Relaxed structures from a DFT study of S substituting for Si at the Σ3 (111)[1-10] symmetric tilt grain boundary in fluorite NiSi2

They can include metastable forms and reference structures, such as a clean host or a free molecule. Learned potentials proposed many of the starting structures, and made any amorphous part.

A periodic cell (Ni70SSi139), relaxed in r2SCAN with the first 14 atoms held:
210
Lattice="9.5214 -3.2983 0 7.6171 6.5966 0 0 0 32.7343" pbc="T T T"
Si 1.904 0 1.201
Si 5.713 0 1.201
Si 9.521 0 1.201
Si 3.809 3.298 1.201
Si 7.617 3.298 1.201
Si 11.426 3.298 1.201
Si 15.234 3.298 1.201
Si 1.904 0 31.534
Si 5.713 0 31.534
Si 9.521 0 31.534
Si 3.809 3.298 31.534
Si 7.617 3.298 31.534
Si 11.426 3.298 31.534
Si 15.234 3.298 31.534
Ni 3.808 -1.098 2.082
Ni 7.616 -1.098 2.078
Ni 11.426 -1.098 2.082
Ni 5.713 2.201 2.079
Ni 9.521 2.2 2.078
Ni 13.33 2.2 2.082
Ni 7.617 5.499 2.082
Si 9.52 -2.197 2.657
Si 3.809 1.101 2.657
Si 7.617 1.101 2.655
Si 11.425 1.101 2.657
Si 5.713 4.399 2.658
Si 9.521 4.399 2.656
Si 13.33 4.4 2.658
Si 3.803 -1.107 4.312
Si 7.612 -1.105 4.309
Si 11.427 -1.107 4.312
Si 5.712 2.196 4.309
Si 9.52 2.191 4.308
Si 13.327 2.193 4.311
Si 7.614 5.496 4.312
Ni 9.518 -2.197 5.114
Ni 3.814 1.092 5.114
Ni 7.615 1.094 5.107
Ni 11.424 1.091 5.111
Ni 5.713 4.394 5.111
Ni 9.514 4.387 5.113
Ni 13.325 4.393 5.112
Si 1.902 -0.006 5.82
Si 5.717 -0.007 5.839
Si 9.517 0 5.838
Si 3.808 3.292 5.831
Si 7.611 3.288 5.838
Si 11.422 3.29 5.831
Si 15.231 3.294 5.831
Si 9.515 -2.199 7.417
Si 3.816 1.087 7.417
Si 7.614 1.089 7.414
Si 11.425 1.087 7.415
Si 5.711 4.39 7.416
Si 9.512 4.38 7.416
Si 13.324 4.387 7.415
Ni 1.902 -0.011 8.156
Ni 5.726 -0.014 8.197
Ni 9.514 0.004 8.196
Ni 3.814 3.287 8.179
Ni 7.606 3.277 8.196
Ni 11.419 3.282 8.178
Ni 15.229 3.294 8.179
Si 3.806 -1.11 8.927
Si 11.424 -1.111 8.927
Si 13.329 2.188 8.947
Si 7.617 5.488 8.927
Si 7.626 -1.112 8.976
Si 5.705 2.182 8.975
Si 9.518 2.197 8.975
Si 1.902 -0.014 10.497
Si 5.735 -0.022 10.545
Si 9.514 0.011 10.543
Si 3.805 3.284 10.524
Si 7.596 3.268 10.544
Si 11.423 3.286 10.524
Si 15.233 3.284 10.524
Ni 3.811 -1.11 11.213
Ni 11.416 -1.11 11.212
Ni 7.614 5.476 11.213
Ni 7.645 -1.128 11.307
Ni 5.682 2.166 11.307
Ni 9.516 2.218 11.306
Ni 13.327 2.185 11.261
Si 11.421 1.085 12.045
Si 5.71 4.382 12.045
Si 13.329 4.386 12.045
Si 9.552 -2.236 12.087
Si 3.768 1.069 12.086
Si 7.614 1.086 12.076
Si 9.523 4.424 12.087
Si 3.867 -1.147 13.595
Si 11.418 -1.047 13.593
Si 7.556 5.443 13.596
Si 13.326 2.182 13.713
Si 7.672 -1.13 13.768
Si 5.668 2.14 13.767
Si 9.502 2.239 13.768
Ni 9.593 -2.26 14.338
Ni 3.729 1.041 14.338
Ni 7.614 1.085 14.299
Ni 11.408 1.112 14.276
Ni 5.691 4.354 14.276
Ni 13.361 4.38 14.277
Ni 9.52 4.469 14.338
Si 5.714 -0.026 15.171
Si 9.527 -0.005 15.17
Si 13.31 -0.007 15.166
Si 7.602 3.289 15.17
Si 11.44 3.296 15.166
Si 15.235 3.263 15.166
S 1.905 -0.012 15.432
Si 5.707 -0.012 17.567
Si 9.524 -0.021 17.567
Si 3.805 3.278 17.567
Si 7.623 3.29 17.568
Si 11.424 3.293 17.567
Si 15.244 3.282 17.567
Si 1.907 -0.013 17.666
Ni 7.618 1.084 18.442
Ni 11.424 1.089 18.442
Ni 5.711 4.377 18.443
Ni 13.338 4.382 18.442
Ni 9.527 -2.217 18.456
Ni 3.806 1.082 18.457
Ni 9.523 4.388 18.456
Si 3.824 -1.122 19.041
Si 7.62 -1.113 19.029
Si 11.426 -1.099 19.042
Si 5.715 2.182 19.03
Si 9.52 2.183 19.029
Si 13.331 2.183 19.022
Si 7.605 5.473 19.041
Si 9.522 -2.208 20.687
Si 3.813 1.09 20.687
Si 7.619 1.089 20.675
Si 11.427 1.091 20.676
Si 5.714 4.386 20.677
Si 9.523 4.385 20.687
Si 13.334 4.387 20.677
Ni 3.813 -1.112 21.482
Ni 7.617 -1.109 21.48
Ni 11.428 -1.107 21.482
Ni 5.716 2.189 21.481
Ni 9.524 2.186 21.481
Ni 13.332 2.188 21.475
Ni 7.617 5.485 21.482
Si 1.907 -0.01 22.203
Si 5.716 -0.01 22.205
Si 9.523 -0.01 22.205
Si 3.812 3.29 22.205
Si 7.62 3.287 22.205
Si 11.429 3.287 22.205
Si 15.235 3.288 22.204
Si 3.81 -1.108 23.788
Si 7.617 -1.107 23.787
Si 11.426 -1.106 23.788
Si 5.714 2.191 23.788
Si 9.522 2.19 23.787
Si 13.33 2.191 23.784
Si 7.617 5.489 23.788
Ni 1.904 -0.008 24.551
Ni 5.712 -0.008 24.554
Ni 9.52 -0.008 24.554
Ni 3.809 3.291 24.553
Ni 7.617 3.29 24.554
Ni 11.425 3.289 24.553
Ni 15.233 3.29 24.552
Si 9.52 -2.207 25.319
Si 3.807 1.092 25.319
Si 7.615 1.092 25.321
Si 11.424 1.091 25.32
Si 5.712 4.39 25.32
Si 9.52 4.39 25.319
Si 13.328 4.39 25.32
Si 1.901 -0.006 26.903
Si 5.71 -0.006 26.904
Si 9.518 -0.006 26.904
Si 3.805 3.293 26.904
Si 7.614 3.292 26.904
Si 11.423 3.292 26.903
Si 15.231 3.292 26.903
Ni 9.518 -2.204 27.624
Ni 3.806 1.094 27.624
Ni 7.614 1.094 27.625
Ni 11.423 1.094 27.625
Ni 5.71 4.392 27.625
Ni 9.519 4.393 27.624
Ni 13.327 4.392 27.625
Si 3.806 -1.105 28.426
Si 7.614 -1.105 28.426
Si 11.423 -1.105 28.425
Si 5.71 2.193 28.425
Si 9.518 2.193 28.426
Si 13.327 2.193 28.425
Si 7.614 5.492 28.425
Si 9.521 -2.198 30.079
Si 3.808 1.101 30.079
Si 7.617 1.101 30.079
Si 11.425 1.101 30.079
Si 5.713 4.399 30.079
Si 9.521 4.399 30.079
Si 13.33 4.399 30.078
Ni 3.809 -1.098 30.655
Ni 7.617 -1.098 30.655
Ni 11.425 -1.098 30.655
Ni 5.712 2.2 30.655
Ni 9.521 2.2 30.655
Ni 13.33 2.2 30.655
Ni 7.617 5.498 30.655

A periodic cell (Ni70SSi139), relaxed in r2SCAN with the first 14 atoms held:
210
Lattice="9.5214 -3.2983 0 7.6171 6.5966 0 0 0 32.7343" pbc="T T T"
Si 1.904 0 1.201
Si 5.713 0 1.201
Si 9.521 0 1.201
Si 3.809 3.298 1.201
Si 7.617 3.298 1.201
Si 11.426 3.298 1.201
Si 15.234 3.298 1.201
Si 1.904 0 31.534
Si 5.713 0 31.534
Si 9.521 0 31.534
Si 3.809 3.298 31.534
Si 7.617 3.298 31.534
Si 11.426 3.298 31.534
Si 15.234 3.298 31.534
Ni 3.809 -1.099 2.078
Ni 7.615 -1.099 2.079
Ni 11.425 -1.098 2.078
Ni 5.712 2.201 2.074
Ni 9.52 2.199 2.075
Ni 13.329 2.201 2.078
Ni 7.618 5.498 2.075
Si 3.809 1.101 2.65
Si 9.52 -2.198 2.652
Si 7.615 1.101 2.651
Si 11.425 1.101 2.651
Si 5.713 4.4 2.651
Si 9.521 4.398 2.651
Si 13.329 4.399 2.657
Si 3.806 -1.107 4.307
Si 7.611 -1.105 4.308
Si 11.421 -1.105 4.307
Si 5.708 2.195 4.304
Si 9.517 2.192 4.305
Si 13.328 2.194 4.308
Si 7.617 5.492 4.304
Ni 9.517 -2.205 5.102
Ni 3.806 1.093 5.1
Ni 7.609 1.096 5.103
Ni 11.423 1.095 5.101
Ni 5.714 4.395 5.101
Ni 9.52 4.388 5.102
Ni 13.326 4.392 5.111
Si 1.901 -0.009 5.818
Si 5.708 -0.006 5.828
Si 9.515 -0.004 5.819
Si 3.808 3.294 5.818
Si 7.614 3.293 5.828
Si 11.422 3.291 5.83
Si 15.231 3.293 5.83
Si 9.517 -2.209 7.407
Si 3.801 1.09 7.405
Si 7.605 1.091 7.409
Si 11.42 1.087 7.407
Si 5.713 4.392 7.407
Si 9.518 4.381 7.408
Si 13.323 4.387 7.417
Ni 1.901 -0.018 8.156
Ni 5.702 -0.01 8.179
Ni 9.509 -0.009 8.157
Ni 3.81 3.293 8.155
Ni 7.613 3.288 8.182
Ni 11.421 3.282 8.181
Ni 15.232 3.291 8.181
Si 3.8 -1.113 8.949
Si 7.612 -1.105 8.948
Si 11.422 -1.11 8.918
Si 5.703 2.19 8.941
Si 9.518 2.181 8.944
Si 13.329 2.185 8.949
Si 7.617 5.491 8.943
Si 1.901 -0.007 10.518
Si 5.692 -0.011 10.533
Si 9.521 -0.021 10.518
Si 3.794 3.282 10.517
Si 7.612 3.284 10.527
Si 11.424 3.27 10.534
Si 15.237 3.294 10.534
Ni 7.609 -1.114 11.248
Ni 11.419 -1.114 11.176
Ni 5.7 2.179 11.24
Ni 9.523 2.181 11.241
Ni 7.609 5.491 11.242
Ni 3.803 -1.114 11.25
Ni 13.323 2.185 11.251
Si 7.61 1.086 12.017
Si 5.708 4.384 12.019
Si 9.515 4.381 12.019
Si 13.324 4.384 12.031
Si 9.56 -2.183 12.093
Si 11.422 1.031 12.094
Si 3.755 1.11 12.093
Si 3.806 -1.094 13.675
Si 7.631 -1.132 13.675
Si 9.522 2.131 13.663
Si 5.659 2.2 13.663
Si 13.301 2.171 13.676
Si 7.651 5.51 13.666
Ni 7.547 1.095 14.245
Ni 9.536 4.318 14.246
Ni 5.75 4.428 14.246
Ni 13.325 4.379 14.267
Ni 9.556 -2.193 14.37
Ni 11.419 1.035 14.37
Ni 3.762 1.104 14.37
S 11.419 -1.118 15.07
Si 7.611 3.281 15.148
Si 1.903 -0.247 15.25
Si 5.704 -0.025 15.155
Si 9.314 0.094 15.249
Si 11.427 3.282 15.155
Si 15.223 3.287 15.157
Si 3.996 3.399 15.249
Si 1.903 -0.031 17.624
Si 5.702 -0.01 17.566
Si 9.508 -0.01 17.623
Si 3.82 3.288 17.623
Si 7.615 3.281 17.567
Si 11.423 3.269 17.567
Si 15.242 3.285 17.568
Ni 13.328 4.379 18.441
Ni 9.522 -2.215 18.458
Ni 3.803 1.082 18.459
Ni 7.601 1.084 18.465
Ni 11.425 1.077 18.458
Ni 5.721 4.391 18.467
Ni 9.524 4.364 18.466
Si 3.811 -1.124 19.038
Si 7.608 -1.12 19.038
Si 5.709 2.186 19.046
Si 9.515 2.175 19.045
Si 13.33 2.186 19.039
Si 7.622 5.477 19.045
Si 11.424 -1.118 19.054
Si 9.524 -2.21 20.69
Si 3.809 1.088 20.69
Si 7.614 1.088 20.695
Si 11.428 1.085 20.689
Si 5.718 4.389 20.696
Si 9.525 4.381 20.695
Si 13.332 4.385 20.678
Ni 3.812 -1.113 21.486
Ni 7.617 -1.113 21.485
Ni 11.427 -1.112 21.499
Ni 5.71 2.19 21.492
Ni 9.522 2.181 21.492
Ni 13.331 2.188 21.486
Ni 7.624 5.487 21.492
Si 1.909 -0.012 22.215
Si 5.715 -0.012 22.211
Si 9.522 -0.015 22.214
Si 3.809 3.289 22.215
Si 7.619 3.286 22.213
Si 11.427 3.286 22.211
Si 15.237 3.286 22.211
Si 3.811 -1.109 23.793
Si 7.618 -1.109 23.793
Si 11.427 -1.109 23.8
Si 5.713 2.19 23.797
Si 9.523 2.188 23.796
Si 13.331 2.19 23.793
Si 7.62 5.489 23.796
Ni 1.907 -0.011 24.563
Ni 5.713 -0.009 24.559
Ni 9.519 -0.01 24.563
Ni 3.809 3.291 24.563
Ni 7.618 3.289 24.559
Ni 11.426 3.289 24.559
Ni 15.234 3.288 24.559
Si 9.521 -2.209 25.325
Si 3.808 1.091 25.326
Si 7.615 1.09 25.326
Si 11.423 1.09 25.325
Si 5.712 4.389 25.326
Si 9.521 4.388 25.326
Si 13.329 4.388 25.325
Si 1.903 -0.007 26.911
Si 5.71 -0.007 26.909
Si 9.518 -0.007 26.911
Si 3.806 3.292 26.911
Si 7.615 3.291 26.909
Si 11.423 3.291 26.909
Si 15.232 3.291 26.908
Ni 9.519 -2.206 27.629
Ni 3.807 1.093 27.63
Ni 7.614 1.093 27.63
Ni 11.423 1.093 27.629
Ni 5.711 4.392 27.631
Ni 9.519 4.39 27.631
Ni 13.328 4.391 27.629
Si 3.806 -1.106 28.429
Si 7.615 -1.106 28.429
Si 11.423 -1.106 28.428
Si 5.71 2.193 28.429
Si 9.519 2.192 28.429
Si 13.327 2.192 28.429
Si 7.615 5.491 28.429
Si 9.522 -2.197 30.083
Si 3.809 1.101 30.083
Si 7.617 1.101 30.082
Si 11.426 1.101 30.083
Si 5.713 4.4 30.082
Si 9.522 4.399 30.083
Si 13.33 4.399 30.082
Ni 3.809 -1.098 30.657
Ni 7.617 -1.098 30.657
Ni 11.426 -1.098 30.656
Ni 5.713 2.2 30.657
Ni 9.521 2.2 30.657
Ni 13.33 2.2 30.657
Ni 7.618 5.499 30.658

A slab (Ni70SSi139), relaxed in r2SCAN with the first 14 atoms held:
210
Lattice="9.5214 -3.2983 0 7.6171 6.5966 0 0 0 43.03" pbc="T T F"
Si 1.901 0.006 20.323
Si 5.709 0.006 20.323
Si 9.518 0.006 20.323
Si 13.326 0.006 20.323
Si 7.613 3.304 20.323
Si 11.422 3.304 20.323
Si 15.231 3.304 20.323
Si 1.901 0.006 22.709
Si 5.709 0.006 22.709
Si 9.518 0.006 22.709
Si 13.326 0.006 22.709
Si 7.613 3.304 22.709
Si 11.422 3.304 22.709
Si 15.231 3.304 22.709
Si 1.92 0.015 6.491
Si 5.728 0.015 6.491
Si 9.537 0.015 6.491
Si 13.345 0.015 6.491
Si 7.632 3.313 6.491
Si 11.441 3.313 6.491
Si 15.249 3.313 6.491
Ni 9.535 -2.183 7.198
Ni 3.822 1.115 7.198
Ni 7.631 1.115 7.198
Ni 11.44 1.115 7.198
Ni 5.727 4.414 7.198
Ni 9.535 4.414 7.198
Ni 13.344 4.414 7.198
Si 3.823 -1.083 7.889
Si 7.631 -1.083 7.889
Si 11.44 -1.083 7.889
Si 5.727 2.215 7.889
Si 9.536 2.215 7.889
Si 13.344 2.215 7.889
Si 7.631 5.514 7.889
Si 9.533 -2.187 9.479
Si 3.82 1.112 9.479
Si 7.629 1.112 9.479
Si 11.437 1.112 9.479
Si 5.724 4.41 9.479
Si 9.533 4.41 9.479
Si 13.342 4.41 9.479
Ni 3.82 -1.087 10.261
Ni 7.629 -1.087 10.261
Ni 11.437 -1.087 10.261
Ni 5.724 2.211 10.261
Ni 9.533 2.211 10.261
Ni 13.341 2.211 10.261
Ni 7.629 5.509 10.261
Si 1.915 0.012 11.031
Si 5.723 0.012 11.031
Si 9.532 0.012 11.031
Si 13.34 0.012 11.031
Si 7.627 3.31 11.031
Si 11.436 3.31 11.031
Si 15.245 3.31 11.031
Si 3.813 -1.09 12.584
Si 7.622 -1.09 12.584
Si 11.43 -1.09 12.584
Si 5.718 2.208 12.584
Si 9.526 2.208 12.584
Si 13.335 2.208 12.584
Si 7.622 5.507 12.584
Ni 1.909 0.01 13.362
Ni 5.718 0.01 13.362
Ni 9.526 0.01 13.362
Ni 13.335 0.01 13.362
Ni 7.622 3.309 13.362
Ni 11.43 3.309 13.362
Ni 15.239 3.309 13.362
Si 9.525 -2.188 14.132
Si 3.812 1.11 14.132
Si 7.621 1.11 14.132
Si 11.43 1.11 14.132
Si 5.717 4.408 14.132
Si 9.525 4.408 14.132
Si 13.334 4.408 14.132
Si 1.903 0.007 15.707
Si 5.711 0.007 15.707
Si 9.52 0.007 15.707
Si 13.328 0.007 15.707
Si 7.616 3.306 15.707
Si 11.424 3.306 15.707
Si 15.232 3.306 15.707
Ni 9.519 -2.192 16.435
Ni 3.806 1.107 16.435
Ni 7.615 1.107 16.435
Ni 11.423 1.107 16.435
Ni 5.71 4.405 16.435
Ni 9.519 4.405 16.435
Ni 13.328 4.405 16.435
Si 3.807 -1.091 17.224
Si 7.615 -1.091 17.224
Si 11.424 -1.091 17.224
Si 5.711 2.207 17.224
Si 9.519 2.207 17.224
Si 13.328 2.207 17.224
Si 7.615 5.505 17.224
Si 9.518 -2.196 18.884
Si 3.805 1.103 18.884
Si 7.614 1.103 18.885
Si 11.422 1.103 18.884
Si 5.71 4.401 18.884
Si 9.518 4.401 18.884
Si 13.327 4.401 18.884
Ni 3.806 -1.096 19.45
Ni 7.614 -1.096 19.45
Ni 11.423 -1.096 19.45
Ni 5.71 2.203 19.45
Ni 9.518 2.203 19.45
Ni 13.327 2.203 19.45
Ni 7.614 5.501 19.45
Ni 3.805 -1.095 23.584
Ni 7.614 -1.096 23.584
Ni 11.422 -1.096 23.584
Ni 5.709 2.203 23.584
Ni 9.518 2.203 23.584
Ni 13.327 2.203 23.584
Ni 7.614 5.501 23.584
Si 7.613 1.103 24.149
Si 9.518 -2.195 24.151
Si 3.805 1.103 24.151
Si 11.422 1.103 24.151
Si 5.71 4.402 24.151
Si 9.518 4.401 24.151
Si 13.326 4.401 24.151
Si 3.802 -1.092 25.81
Si 7.611 -1.091 25.81
Si 11.423 -1.092 25.81
Si 5.708 2.209 25.81
Si 9.518 2.207 25.81
Si 13.325 2.208 25.81
Si 7.612 5.508 25.811
Ni 9.516 -2.188 26.602
Ni 3.806 1.106 26.602
Ni 7.612 1.107 26.598
Ni 11.421 1.106 26.601
Ni 5.708 4.408 26.601
Ni 9.513 4.404 26.602
Ni 13.323 4.405 26.601
Si 1.9 0.008 27.324
Si 5.71 0.007 27.331
Si 9.516 0.011 27.331
Si 13.327 0.007 27.328
Si 7.61 3.304 27.332
Si 11.419 3.305 27.328
Si 15.229 3.308 27.328
Si 9.518 -2.182 28.904
Si 3.813 1.109 28.905
Si 7.616 1.111 28.904
Si 11.427 1.109 28.904
Si 5.712 4.411 28.905
Si 9.516 4.404 28.905
Si 13.327 4.408 28.905
Ni 1.904 0.011 29.665
Ni 5.72 0.009 29.679
Ni 9.52 0.019 29.678
Ni 13.333 0.01 29.671
Ni 7.61 3.304 29.679
Ni 11.422 3.306 29.671
Ni 15.233 3.314 29.672
Si 3.811 -1.091 30.442
Si 11.425 -1.086 30.441
Si 7.614 5.506 30.442
Si 7.624 -1.09 30.465
Si 5.708 2.204 30.464
Si 9.518 2.216 30.464
Si 13.33 2.209 30.451
Si 1.907 0.011 31.99
Si 5.727 0.006 32.015
Si 9.524 0.024 32.015
Si 13.332 0.011 32.007
Si 7.609 3.303 32.016
Si 11.428 3.31 32.006
Si 15.237 3.31 32.007
Ni 3.817 -1.088 32.75
Ni 7.64 -1.093 32.795
Ni 11.427 -1.084 32.75
Ni 5.702 2.197 32.794
Ni 9.52 2.229 32.794
Ni 13.333 2.211 32.775
Ni 7.617 5.505 32.752
Si 9.544 -2.2 33.574
Si 3.79 1.1 33.572
Si 7.62 1.112 33.565
Si 11.425 1.12 33.558
Si 5.71 4.401 33.558
Si 9.527 4.433 33.572
Si 13.343 4.408 33.559
Si 3.868 -1.113 35.106
Si 11.424 -1.025 35.106
Si 7.57 5.476 35.106
Si 7.672 -1.105 35.176
Si 5.674 2.178 35.175
Si 13.334 2.213 35.161
Si 9.515 2.267 35.175
Ni 7.62 1.113 35.829
Ni 11.409 1.154 35.839
Ni 5.689 4.373 35.838
Ni 13.38 4.406 35.84
Ni 9.591 -2.226 35.858
Ni 3.743 1.075 35.855
Ni 9.526 4.489 35.856
Si 5.706 0.011 36.56
Si 9.531 0.004 36.561
Si 13.305 0.001 36.573
Si 7.625 3.32 36.56
Si 11.435 3.339 36.574
Si 15.261 3.291 36.575
S 1.906 0.01 36.806

A slab (Ni70SSi139), relaxed in r2SCAN with the first 14 atoms held:
210
Lattice="9.5214 -3.2983 0 7.6171 6.5966 0 0 0 43.03" pbc="T T F"
Si 1.901 0.006 20.323
Si 5.709 0.006 20.323
Si 9.518 0.006 20.323
Si 13.326 0.006 20.323
Si 7.613 3.304 20.323
Si 11.422 3.304 20.323
Si 15.231 3.304 20.323
Si 1.901 0.006 22.709
Si 5.709 0.006 22.709
Si 9.518 0.006 22.709
Si 13.326 0.006 22.709
Si 7.613 3.304 22.709
Si 11.422 3.304 22.709
Si 15.231 3.304 22.709
S 1.915 0.013 4.333
Si 1.918 0.015 6.326
Si 5.717 0.018 6.477
Si 9.537 0.006 6.478
Si 3.824 3.306 6.478
Si 7.637 3.322 6.478
Si 11.43 3.316 6.479
Si 15.254 3.32 6.478
Ni 9.517 -2.171 7.231
Ni 3.84 1.126 7.232
Ni 7.63 1.117 7.186
Ni 11.442 1.118 7.195
Ni 5.724 4.417 7.195
Ni 9.534 4.395 7.232
Ni 13.343 4.412 7.193
Si 3.811 -1.076 7.861
Si 7.619 -1.076 7.892
Si 11.44 -1.094 7.861
Si 5.737 2.224 7.892
Si 9.536 2.204 7.893
Si 13.344 2.217 7.885
Si 7.641 5.522 7.861
Si 9.535 -2.187 9.48
Si 3.819 1.111 9.48
Si 7.629 1.113 9.467
Si 11.437 1.109 9.467
Si 5.728 4.412 9.467
Si 9.533 4.412 9.481
Si 13.339 4.413 9.466
Ni 3.822 -1.087 10.265
Ni 7.627 -1.083 10.27
Ni 11.438 -1.084 10.264
Ni 5.729 2.212 10.271
Ni 9.531 2.208 10.271
Ni 13.342 2.213 10.263
Ni 7.627 5.509 10.265
Si 1.915 0.013 11.018
Si 5.721 0.013 11.031
Si 9.534 0.01 11.031
Si 13.342 0.014 11.023
Si 7.63 3.314 11.031
Si 11.437 3.31 11.024
Si 15.244 3.312 11.024
Si 3.817 -1.089 12.582
Si 7.622 -1.087 12.584
Si 11.431 -1.086 12.582
Si 5.721 2.21 12.584
Si 9.526 2.208 12.585
Si 13.336 2.21 12.579
Si 7.621 5.507 12.582
Ni 1.91 0.012 13.354
Ni 5.717 0.013 13.367
Ni 9.527 0.01 13.366
Ni 13.337 0.012 13.359
Ni 7.625 3.311 13.367
Ni 11.431 3.309 13.359
Ni 15.239 3.311 13.36
Si 9.526 -2.188 14.129
Si 3.812 1.113 14.129
Si 7.622 1.112 14.133
Si 11.431 1.111 14.128
Si 5.718 4.411 14.129
Si 9.528 4.411 14.13
Si 13.334 4.41 14.129
Si 1.905 0.009 15.703
Si 5.713 0.01 15.709
Si 9.521 0.008 15.708
Si 13.33 0.009 15.704
Si 7.618 3.308 15.708
Si 11.426 3.308 15.705
Si 15.235 3.308 15.705
Ni 9.521 -2.191 16.431
Ni 3.806 1.109 16.431
Ni 7.617 1.109 16.436
Ni 11.426 1.109 16.431
Ni 5.712 4.407 16.431
Ni 9.522 4.409 16.432
Ni 13.329 4.407 16.432
Si 3.808 -1.088 17.223
Si 7.617 -1.09 17.223
Si 11.424 -1.089 17.223
Si 5.711 2.209 17.222
Si 9.522 2.21 17.222
Si 13.329 2.209 17.223
Si 7.617 5.507 17.223
Si 9.519 -2.196 18.883
Si 3.806 1.103 18.883
Si 7.615 1.103 18.886
Si 11.424 1.103 18.883
Si 5.711 4.401 18.884
Si 9.52 4.401 18.883
Si 13.327 4.401 18.884
Ni 3.807 -1.095 19.449
Ni 7.615 -1.096 19.448
Ni 11.423 -1.095 19.449
Ni 5.71 2.203 19.448
Ni 9.519 2.203 19.448
Ni 13.328 2.203 19.448
Ni 7.615 5.5 19.449
Ni 3.807 -1.095 23.587
Ni 7.615 -1.096 23.586
Ni 11.423 -1.095 23.587
Ni 5.71 2.204 23.587
Ni 9.52 2.204 23.587
Ni 13.328 2.203 23.588
Ni 7.616 5.501 23.587
Si 7.615 1.103 24.147
Si 9.519 -2.195 24.151
Si 3.806 1.104 24.152
Si 11.424 1.103 24.152
Si 5.711 4.403 24.152
Si 9.52 4.402 24.152
Si 13.328 4.401 24.152
Si 3.809 -1.087 25.814
Si 7.617 -1.091 25.813
Si 11.425 -1.088 25.813
Si 5.711 2.211 25.813
Si 9.524 2.211 25.813
Si 13.33 2.211 25.815
Si 7.618 5.507 25.813
Ni 9.522 -2.19 26.605
Ni 3.807 1.111 26.606
Ni 7.617 1.11 26.596
Ni 11.427 1.109 26.606
Ni 5.713 4.409 26.606
Ni 9.523 4.409 26.606
Ni 13.329 4.408 26.606
Si 1.905 0.011 27.332
Si 5.714 0.012 27.325
Si 9.521 0.01 27.325
Si 13.331 0.011 27.332
Si 7.619 3.308 27.326
Si 11.426 3.308 27.332
Si 15.235 3.31 27.332
Si 9.523 -2.189 28.908
Si 3.81 1.115 28.909
Si 7.62 1.112 28.9
Si 11.429 1.109 28.911
Si 5.718 4.412 28.91
Si 9.527 4.41 28.909
Si 13.33 4.411 28.91
Ni 1.908 0.012 29.68
Ni 5.717 0.018 29.666
Ni 9.52 0.009 29.665
Ni 13.337 0.015 29.678
Ni 7.625 3.307 29.667
Ni 11.429 3.306 29.678
Ni 15.235 3.312 29.679
Si 3.818 -1.089 30.45
Si 11.428 -1.084 30.45
Si 7.617 -1.086 30.455
Si 5.721 2.212 30.455
Si 9.526 2.205 30.453
Si 13.334 2.21 30.468
Si 7.618 5.505 30.451
Si 1.909 0.009 32.02
Si 5.712 0.014 32.005
Si 9.526 0.001 32.004
Si 13.338 0.011 32.02
Si 7.629 3.311 32.005
Si 11.431 3.303 32.019
Si 15.236 3.31 32.02
Ni 3.822 -1.093 32.754
Ni 7.614 -1.086 32.768
Ni 11.429 -1.082 32.754
Ni 5.726 2.213 32.768
Ni 9.527 2.198 32.766
Ni 13.336 2.208 32.79
Ni 7.616 5.5 32.756
Si 9.538 -2.2 33.56
Si 3.8 1.101 33.559
Si 7.622 1.108 33.571
Si 11.43 1.09 33.585
Si 5.734 4.413 33.587
Si 9.528 4.419 33.558
Si 13.32 4.415 33.587
Si 7.617 -1.082 35.139
Si 5.73 2.213 35.139
Si 9.526 2.198 35.138
Si 3.793 -1.081 35.191
Si 11.436 -1.114 35.191
Si 13.337 2.209 35.161
Si 7.645 5.522 35.193
Ni 9.49 -2.163 35.786
Ni 3.858 1.129 35.786
Ni 11.427 1.138 35.848
Ni 5.695 4.387 35.849
Ni 9.526 4.359 35.784
Ni 13.368 4.396 35.849
Ni 7.623 1.109 35.851
Si 5.693 0.008 36.549
Si 9.54 -0.016 36.548
Si 7.638 3.33 36.546
Si 3.798 3.281 36.555
Si 11.42 3.334 36.554
Si 15.273 3.303 36.557
